Relaxed structures from a DFT study of Zn on Rh's site at the top of the slip by 1/6[11-2] on (111) in Rh (Fm-3m)

They can include metastable forms and reference structures, such as a clean host or a free molecule. Learned potentials proposed many of the starting structures, and made any amorphous part.

A guest at one site (Rh119Zn), relaxed in r2SCAN with the slip held:
120
Lattice="8.0634 -4.6554 0 0 9.3109 0 -0.5913 1.2104 22.0072" pbc="T T T"
Rh 5.376 -1.553 1.067
Rh 1.345 0.776 1.066
Rh 4.031 0.776 1.067
Rh 6.719 0.776 1.068
Rh -0.002 3.104 1.068
Rh 2.688 3.103 1.068
Rh 5.377 3.104 1.068
Rh 1.344 5.432 1.067
Rh 4.031 5.431 1.066
Rh 6.72 5.431 1.067
Rh -0.001 7.759 1.066
Rh 2.688 7.758 1.069
Rh 4.031 -0.777 3.26
Rh 6.716 -0.774 3.27
Rh 0 1.554 3.258
Rh 2.688 1.552 3.266
Rh 5.375 1.553 3.26
Rh 1.343 3.879 3.26
Rh 4.033 3.879 3.26
Rh 6.722 3.881 3.268
Rh -0.001 6.207 3.261
Rh 2.688 6.205 3.269
Rh 5.376 6.206 3.261
Rh 1.345 8.534 3.258
Rh -0.007 9.307 5.446
Rh 6.722 -2.332 5.46
Rh 2.689 0.001 5.459
Rh 5.379 0 5.453
Rh 1.344 2.328 5.459
Rh 4.032 2.327 5.46
Rh 6.718 2.324 5.461
Rh 0.004 4.655 5.459
Rh 2.689 4.659 5.452
Rh 5.372 4.655 5.461
Rh 1.342 6.987 5.46
Rh 4.033 6.986 5.459
Rh 1.343 0.776 7.631
Rh 1.348 5.433 7.649
Rh 5.379 -1.55 7.65
Rh 4.028 0.776 7.654
Rh 6.718 0.775 7.655
Rh 0.005 3.103 7.654
Rh 2.685 3.101 7.652
Rh 5.369 3.1 7.659
Rh 4.031 5.43 7.653
Rh 6.724 5.428 7.653
Rh -0.001 7.764 7.653
Rh 2.689 7.765 7.655
Rh 4.028 -0.793 9.826
Rh 6.713 -0.777 9.834
Rh 0.015 1.558 9.829
Rh 5.368 1.551 9.842
Rh 1.328 3.884 9.824
Rh 4.027 3.874 9.841
Rh 6.722 3.881 9.839
Rh -0.001 6.212 9.835
Rh 2.684 6.203 9.832
Rh 5.379 6.205 9.834
Rh 1.357 8.544 9.831
Zn 2.697 1.557 9.852
Rh 4.782 -1.892 12.112
Rh 7.469 -1.89 12.11
Rh 0.759 0.439 12.099
Rh 3.448 0.43 12.112
Rh 6.127 0.435 12.113
Rh 2.097 2.771 12.11
Rh 4.779 2.759 12.115
Rh 7.47 2.763 12.115
Rh 0.753 5.086 12.111
Rh 3.44 5.09 12.111
Rh 6.128 5.087 12.115
Rh 2.097 7.414 12.11
Rh 7.474 -3.445 14.293
Rh 3.439 -1.118 14.299
Rh 6.127 -1.119 14.295
Rh 2.097 1.211 14.283
Rh 4.786 1.211 14.3
Rh 7.471 1.211 14.296
Rh 0.752 3.538 14.3
Rh 3.44 3.537 14.3
Rh 6.129 3.538 14.296
Rh 2.095 5.865 14.295
Rh 4.784 5.865 14.296
Rh 0.754 8.196 14.293
Rh 6.128 -2.67 16.488
Rh 2.095 -0.34 16.488
Rh 4.785 -0.341 16.488
Rh 7.475 -0.344 16.482
Rh 0.753 1.985 16.488
Rh 3.439 1.986 16.487
Rh 6.128 1.986 16.49
Rh 2.097 4.314 16.489
Rh 4.785 4.315 16.489
Rh 7.471 4.314 16.487
Rh 0.752 6.642 16.487
Rh 3.439 6.645 16.482
Rh 4.784 -1.894 18.682
Rh 7.472 -1.893 18.682
Rh 0.753 0.434 18.683
Rh 3.441 0.434 18.684
Rh 6.129 0.433 18.684
Rh 2.097 2.762 18.684
Rh 4.784 2.762 18.682
Rh 7.472 2.762 18.683
Rh 0.752 5.09 18.682
Rh 3.44 5.091 18.683
Rh 6.128 5.09 18.685
Rh 2.097 7.419 18.684
Rh 7.472 -3.445 20.879
Rh 3.441 -1.117 20.88
Rh 6.129 -1.117 20.878
Rh 2.097 1.211 20.878
Rh 4.784 1.211 20.881
Rh 7.471 1.211 20.879
Rh 0.753 3.539 20.877
Rh 3.44 3.537 20.879
Rh 6.128 3.538 20.879
Rh 2.096 5.866 20.878
Rh 4.784 5.866 20.879
Rh 0.753 8.193 20.88

A guest at one site (Rh119Zn), relaxed in r2SCAN with the slip held:
120
Lattice="8.0634 -4.6554 0 0 9.3109 0 -0.5913 1.2104 22.0072" pbc="T T T"
Rh 5.372 -1.55 1.074
Rh 1.344 0.776 1.069
Rh 4.032 0.778 1.064
Rh 6.72 0.776 1.067
Rh -0.001 3.103 1.064
Rh 2.689 3.104 1.064
Rh 5.38 3.106 1.075
Rh 1.344 5.428 1.074
Rh 4.032 5.431 1.066
Rh 6.719 5.432 1.063
Rh 0 7.758 1.063
Rh 2.687 7.757 1.064
Rh 4.035 -0.777 3.257
Rh 6.725 -0.777 3.264
Rh 5.372 1.549 3.264
Rh 0.001 1.551 3.261
Rh 2.686 1.55 3.262
Rh 1.345 3.884 3.256
Rh 4.027 3.878 3.265
Rh 6.716 3.877 3.255
Rh -0.001 6.212 3.263
Rh 2.689 6.211 3.264
Rh 5.379 6.204 3.263
Rh 1.344 8.537 3.26
Rh -0.002 9.309 5.45
Rh 6.725 -2.33 5.464
Rh 2.687 0.001 5.455
Rh 5.376 -0.005 5.46
Rh 1.344 2.329 5.453
Rh 4.026 2.324 5.465
Rh 6.718 2.329 5.46
Rh 0.003 4.658 5.459
Rh 2.685 4.658 5.459
Rh 5.376 4.652 5.46
Rh 1.345 6.989 5.464
Rh 4.035 6.986 5.46
Zn 1.34 0.774 7.647
Rh 6.72 0.776 7.649
Rh 0.006 3.1 7.65
Rh 5.377 3.104 7.65
Rh 4.031 5.431 7.649
Rh 6.724 5.432 7.649
Rh 5.375 -1.552 7.652
Rh 4.026 0.777 7.653
Rh 2.685 3.097 7.652
Rh 1.344 5.431 7.651
Rh 0.004 7.763 7.651
Rh 2.687 7.766 7.652
Rh 4.026 -0.772 9.83
Rh 6.714 -0.781 9.83
Rh 0.005 1.548 9.834
Rh 2.687 1.552 9.836
Rh 5.378 1.557 9.832
Rh 1.344 3.873 9.829
Rh 4.038 3.879 9.833
Rh 6.724 3.883 9.825
Rh 0.001 6.204 9.833
Rh 2.682 6.205 9.831
Rh 5.374 6.21 9.831
Rh 1.343 8.54 9.836
Rh 4.784 -1.892 12.112
Rh 7.471 -1.893 12.114
Rh 0.758 0.439 12.107
Rh 3.441 0.432 12.117
Rh 6.126 0.437 12.112
Rh 2.094 2.764 12.117
Rh 4.779 2.76 12.114
Rh 7.474 2.763 12.108
Rh 0.753 5.089 12.112
Rh 3.441 5.086 12.113
Rh 6.129 5.091 12.108
Rh 2.097 7.415 12.114
Rh 7.471 -3.446 14.296
Rh 3.44 -1.118 14.298
Rh 6.129 -1.117 14.293
Rh 2.097 1.21 14.298
Rh 4.785 1.21 14.298
Rh 7.472 1.211 14.295
Rh 0.752 3.538 14.298
Rh 3.441 3.539 14.298
Rh 6.129 3.539 14.295
Rh 2.097 5.867 14.294
Rh 4.785 5.865 14.294
Rh 0.751 8.193 14.295
Rh 6.128 -2.669 16.486
Rh 2.097 -0.341 16.488
Rh 4.784 -0.342 16.49
Rh 7.473 -0.341 16.486
Rh 0.753 1.986 16.489
Rh 3.441 1.987 16.487
Rh 6.129 1.986 16.488
Rh 2.096 4.314 16.488
Rh 4.784 4.314 16.489
Rh 7.471 4.314 16.487
Rh 0.753 6.642 16.488
Rh 3.44 6.642 16.486
Rh 4.785 -1.893 18.684
Rh 7.473 -1.893 18.682
Rh 0.752 0.435 18.682
Rh 3.44 0.434 18.686
Rh 6.128 0.434 18.685
Rh 2.096 2.762 18.683
Rh 4.784 2.762 18.685
Rh 7.472 2.762 18.684
Rh 0.753 5.091 18.684
Rh 3.441 5.09 18.685
Rh 6.128 5.09 18.684
Rh 2.097 7.417 18.685
Rh 7.473 -3.445 20.879
Rh 3.441 -1.117 20.88
Rh 6.127 -1.117 20.88
Rh 2.096 1.211 20.879
Rh 4.784 1.21 20.88
Rh 7.473 1.211 20.88
Rh 0.753 3.538 20.879
Rh 3.441 3.538 20.881
Rh 6.128 3.539 20.879
Rh 2.096 5.866 20.88
Rh 4.785 5.865 20.879
Rh 0.752 8.192 20.88

A guest at one site (Rh119Zn), relaxed in r2SCAN with the slip held:
120
Lattice="8.0634 -4.6554 0 0 9.3109 0 -0.5913 1.2104 22.0072" pbc="T T T"
Rh 5.379 -1.556 1.068
Rh 1.344 0.777 1.065
Rh 4.034 0.774 1.061
Rh 6.725 0.775 1.069
Rh 0.001 3.103 1.065
Rh 2.687 3.102 1.066
Rh 5.373 3.1 1.068
Rh 1.344 5.435 1.061
Rh 4.027 5.43 1.068
Rh 6.717 5.43 1.061
Rh -0.002 7.764 1.068
Rh 2.689 7.764 1.069
Rh 4.035 -0.774 3.264
Rh 6.726 -0.78 3.267
Rh 5.376 1.547 3.265
Rh 0 1.551 3.256
Rh 2.687 1.552 3.257
Rh 1.344 3.882 3.255
Rh 4.026 3.876 3.268
Rh 6.716 3.882 3.263
Rh 0.003 6.21 3.264
Rh 2.685 6.209 3.264
Rh 5.375 6.203 3.263
Rh 1.344 8.541 3.267
Rh 6.724 -2.327 5.456
Rh 2.687 0.003 5.457
Rh 5.376 0 5.458
Zn 1.341 2.326 5.454
Rh 4.027 2.328 5.458
Rh 6.72 2.329 5.458
Rh 0.002 4.652 5.456
Rh 2.685 4.651 5.457
Rh 5.375 4.655 5.457
Rh 1.345 6.984 5.458
Rh 4.033 6.982 5.458
Rh 0.003 9.315 5.457
Rh 5.376 -1.547 7.647
Rh 4.026 0.779 7.644
Rh 6.717 0.773 7.647
Rh 5.375 3.107 7.647
Rh 1.343 5.426 7.643
Rh 4.034 5.429 7.647
Rh 6.725 5.435 7.643
Rh 0.003 7.757 7.647
Rh 2.685 7.757 7.648
Rh 1.344 0.777 7.654
Rh 0.002 3.102 7.653
Rh 2.688 3.104 7.652
Rh 4.029 -0.775 9.83
Rh 6.723 -0.772 9.84
Rh -0.004 1.55 9.836
Rh 2.687 1.552 9.835
Rh 5.374 1.557 9.832
Rh 1.342 3.878 9.835
Rh 4.028 3.878 9.839
Rh 6.721 3.88 9.831
Rh -0.001 6.205 9.83
Rh 2.691 6.203 9.832
Rh 5.377 6.208 9.831
Rh 1.35 8.536 9.839
Rh 4.785 -1.894 12.112
Rh 7.473 -1.893 12.117
Rh 0.753 0.435 12.117
Rh 3.441 0.434 12.115
Rh 6.128 0.431 12.106
Rh 2.096 2.762 12.113
Rh 4.786 2.763 12.114
Rh 7.471 2.763 12.112
Rh 0.754 5.091 12.115
Rh 3.441 5.091 12.114
Rh 6.128 5.09 12.112
Rh 2.093 7.419 12.106
Rh 7.471 -3.445 14.297
Rh 3.44 -1.118 14.294
Rh 6.127 -1.117 14.297
Rh 2.098 1.21 14.297
Rh 4.785 1.211 14.298
Rh 7.472 1.21 14.293
Rh 0.753 3.538 14.298
Rh 3.441 3.539 14.296
Rh 6.128 3.538 14.297
Rh 2.097 5.866 14.296
Rh 4.784 5.866 14.297
Rh 0.753 8.193 14.298
Rh 6.128 -2.669 16.489
Rh 2.097 -0.341 16.489
Rh 4.785 -0.341 16.489
Rh 7.473 -0.341 16.486
Rh 0.752 1.987 16.487
Rh 3.44 1.987 16.49
Rh 6.129 1.986 16.489
Rh 2.096 4.314 16.488
Rh 4.784 4.314 16.49
Rh 7.472 4.314 16.49
Rh 0.753 6.642 16.489
Rh 3.44 6.642 16.489
Rh 4.784 -1.894 18.685
Rh 7.472 -1.893 18.684
Rh 0.753 0.434 18.685
Rh 3.441 0.435 18.685
Rh 6.127 0.435 18.685
Rh 2.096 2.763 18.683
Rh 4.784 2.762 18.685
Rh 7.472 2.762 18.685
Rh 0.753 5.09 18.684
Rh 3.441 5.09 18.686
Rh 6.128 5.09 18.684
Rh 2.096 7.418 18.684
Rh 7.472 -3.446 20.876
Rh 3.44 -1.118 20.879
Rh 6.128 -1.116 20.876
Rh 2.096 1.209 20.876
Rh 4.781 1.212 20.886
Rh 7.471 1.21 20.876
Rh 0.753 3.538 20.881
Rh 3.441 3.539 20.876
Rh 6.128 3.538 20.879
Rh 2.097 5.866 20.876
Rh 4.788 5.868 20.887
Rh 0.753 8.19 20.886

A guest at one site (Rh119Zn), relaxed in r2SCAN with the slip held:
120
Lattice="8.0634 -4.6554 0 0 9.3109 0 -0.5913 1.2104 22.0072" pbc="T T T"
Rh 5.38 -1.549 1.069
Rh 1.344 0.775 1.063
Rh 4.031 0.776 1.063
Rh 6.72 0.772 1.069
Rh 0.007 3.1 1.072
Rh 2.688 3.105 1.062
Rh 5.37 3.1 1.073
Rh 1.347 5.434 1.068
Rh 4.028 5.433 1.068
Rh 6.719 5.428 1.068
Rh -0.004 7.761 1.068
Rh 2.688 7.766 1.072
Rh 4.029 -0.772 3.262
Rh 6.719 -0.776 3.262
Rh 0.003 1.551 3.261
Zn 2.689 1.553 3.262
Rh 5.373 1.552 3.263
Rh 1.346 3.875 3.261
Rh 4.03 3.876 3.262
Rh 6.72 3.879 3.262
Rh 0 6.207 3.262
Rh 2.687 6.207 3.261
Rh 5.375 6.207 3.261
Rh 1.346 8.539 3.261
Rh 6.72 -2.324 5.455
Rh 2.688 -0.002 5.463
Rh 5.369 0.003 5.452
Rh 1.344 2.328 5.461
Rh 4.031 2.327 5.463
Rh 6.72 2.332 5.456
Rh 2.688 4.649 5.452
Rh -0.004 4.654 5.455
Rh 5.379 4.654 5.456
Rh 1.347 6.983 5.456
Rh 4.029 6.981 5.456
Rh 0.006 9.315 5.452
Rh 5.371 -1.551 7.647
Rh 1.347 0.778 7.65
Rh 4.03 0.776 7.649
Rh 6.716 0.78 7.648
Rh 2.687 3.102 7.649
Rh 1.342 5.427 7.647
Rh 4.033 5.426 7.648
Rh 6.723 5.436 7.648
Rh 0.005 7.76 7.648
Rh -0.004 3.105 7.655
Rh 5.381 3.106 7.655
Rh 2.687 7.755 7.656
Rh 4.034 -0.775 9.836
Rh 6.723 -0.778 9.826
Rh 0 1.55 9.836
Rh 2.688 1.552 9.83
Rh 5.375 1.551 9.836
Rh 1.345 3.881 9.835
Rh 4.03 3.879 9.836
Rh 6.717 3.879 9.825
Rh 0 6.207 9.834
Rh 2.687 6.21 9.826
Rh 5.375 6.207 9.834
Rh 1.343 8.535 9.836
Rh 4.784 -1.894 12.113
Rh 7.472 -1.893 12.112
Rh 0.752 0.435 12.114
Rh 3.44 0.435 12.113
Rh 6.129 0.434 12.113
Rh 2.097 2.762 12.113
Rh 4.785 2.763 12.112
Rh 7.472 2.762 12.112
Rh 0.752 5.09 12.113
Rh 3.441 5.091 12.112
Rh 6.128 5.089 12.113
Rh 2.096 7.418 12.114
Rh 7.471 -3.445 14.297
Rh 3.44 -1.118 14.298
Rh 6.129 -1.117 14.297
Rh 2.096 1.211 14.295
Rh 4.784 1.211 14.298
Rh 7.471 1.211 14.298
Rh 0.753 3.538 14.295
Rh 3.44 3.538 14.295
Rh 6.128 3.538 14.298
Rh 2.097 5.865 14.296
Rh 4.785 5.866 14.298
Rh 0.753 8.193 14.298
Rh 6.129 -2.669 16.489
Rh 2.096 -0.343 16.489
Rh 4.785 -0.341 16.49
Rh 7.471 -0.341 16.489
Rh 0.753 1.986 16.488
Rh 3.44 1.987 16.487
Rh 6.128 1.986 16.49
Rh 2.097 4.314 16.488
Rh 4.785 4.314 16.489
Rh 7.472 4.314 16.489
Rh 0.753 6.642 16.489
Rh 3.44 6.642 16.488
Rh 4.784 -1.893 18.684
Rh 7.472 -1.892 18.681
Rh 0.753 0.433 18.681
Rh 3.439 0.433 18.681
Rh 6.125 0.436 18.691
Rh 2.097 2.763 18.685
Rh 4.785 2.764 18.681
Rh 7.472 2.762 18.684
Rh 0.752 5.089 18.681
Rh 3.441 5.09 18.681
Rh 6.131 5.092 18.691
Rh 2.097 7.415 18.691
Rh 7.469 -3.447 20.873
Rh 3.442 -1.113 20.881
Rh 6.131 -1.122 20.881
Rh 2.097 1.213 20.878
Rh 4.787 1.209 20.873
Rh 7.477 1.209 20.881
Rh 0.754 3.538 20.879
Rh 3.439 3.537 20.878
Rh 6.125 3.534 20.881
Rh 2.097 5.869 20.873
Rh 4.779 5.865 20.881
Rh 0.751 8.198 20.881

A guest at one site (Rh119Zn), relaxed in r2SCAN with the slip held:
120
Lattice="8.0634 -4.6554 0 0 9.3109 0 -0.5913 1.2104 22.0072" pbc="T T T"
Rh 5.376 -1.551 1.067
Zn 1.344 0.775 1.067
Rh 4.028 0.776 1.067
Rh 6.72 0.776 1.066
Rh 0.002 3.1 1.066
Rh 2.686 3.099 1.067
Rh 5.376 3.104 1.067
Rh 1.344 5.432 1.066
Rh 4.031 5.431 1.067
Rh 6.723 5.431 1.066
Rh 0.002 7.764 1.067
Rh 2.686 7.763 1.068
Rh 4.025 -0.773 3.256
Rh 6.715 -0.778 3.259
Rh 0.001 1.552 3.266
Rh 2.689 1.553 3.267
Rh 5.376 1.555 3.26
Rh 1.343 3.873 3.256
Rh 4.035 3.877 3.26
Rh 6.725 3.883 3.257
Rh 0.003 6.206 3.26
Rh 2.685 6.204 3.26
Rh 5.375 6.212 3.259
Rh 1.344 8.535 3.267
Rh 6.717 -2.327 5.463
Rh 2.687 0 5.458
Rh 5.373 0.004 5.456
Rh 1.344 2.326 5.459
Rh 4.034 2.329 5.463
Rh 6.724 2.329 5.456
Rh -0.002 4.651 5.455
Rh 2.689 4.651 5.456
Rh 5.379 4.659 5.456
Rh 1.344 6.98 5.463
Rh 4.027 6.985 5.456
Rh 0.001 9.312 5.459
Rh 5.379 -1.554 7.642
Rh 1.344 0.776 7.647
Rh 5.372 3.101 7.642
Rh 1.344 5.434 7.643
Rh 4.032 5.431 7.65
Rh 4.033 0.775 7.653
Rh 6.72 0.776 7.65
Rh 0.001 3.105 7.651
Rh 2.688 3.105 7.653
Rh 6.719 5.43 7.652
Rh -0.002 7.759 7.652
Rh 2.689 7.76 7.652
Rh 4.032 -0.778 9.833
Rh 6.72 -0.776 9.832
Rh 0.002 1.552 9.832
Rh 2.687 1.551 9.832
Rh 5.375 1.552 9.833
Rh 1.342 3.88 9.831
Rh 4.032 3.88 9.834
Rh 6.72 3.88 9.832
Rh 0.001 6.207 9.833
Rh 2.688 6.207 9.833
Rh 5.376 6.208 9.832
Rh 1.344 8.536 9.832
Rh 4.784 -1.893 12.113
Rh 7.472 -1.894 12.111
Rh 0.752 0.435 12.111
Rh 3.44 0.435 12.115
Rh 6.129 0.435 12.113
Rh 2.097 2.762 12.112
Rh 4.784 2.762 12.114
Rh 7.472 2.762 12.113
Rh 0.752 5.09 12.113
Rh 3.44 5.09 12.113
Rh 6.128 5.09 12.113
Rh 2.097 7.418 12.113
Rh 7.472 -3.445 14.296
Rh 3.44 -1.117 14.297
Rh 6.126 -1.116 14.298
Rh 2.096 1.211 14.296
Rh 4.784 1.21 14.298
Rh 7.472 1.21 14.297
Rh 0.753 3.537 14.296
Rh 3.443 3.539 14.299
Rh 6.128 3.538 14.297
Rh 2.096 5.866 14.297
Rh 4.784 5.866 14.297
Rh 0.753 8.192 14.297
Rh 6.128 -2.668 16.485
Rh 2.096 -0.342 16.486
Rh 4.781 -0.34 16.495
Rh 7.471 -0.342 16.485
Rh 0.753 1.986 16.49
Rh 3.44 1.988 16.485
Rh 6.128 1.986 16.488
Rh 2.097 4.314 16.486
Rh 4.787 4.316 16.496
Rh 7.473 4.313 16.485
Rh 0.753 6.639 16.495
Rh 3.44 6.642 16.488
Rh 4.788 -1.897 18.686
Rh 7.473 -1.894 18.683
Rh 0.753 0.436 18.683
Rh 3.443 0.433 18.678
Rh 6.133 0.433 18.686
Rh 2.095 2.761 18.683
Rh 4.781 2.759 18.686
Rh 7.471 2.767 18.686
Rh 0.753 5.094 18.678
Rh 3.436 5.089 18.686
Rh 6.125 5.088 18.678
Rh 2.098 7.423 18.686
Rh 7.472 -3.445 20.874
Rh 3.444 -1.116 20.881
Rh 6.134 -1.121 20.885
Rh 2.096 1.212 20.875
Rh 4.785 1.206 20.882
Rh 7.475 1.213 20.881
Rh 0.753 3.539 20.875
Rh 3.435 3.535 20.885
Rh 6.125 3.54 20.881
Rh 2.093 5.867 20.881
Rh 4.783 5.862 20.881
Rh 0.753 8.2 20.885
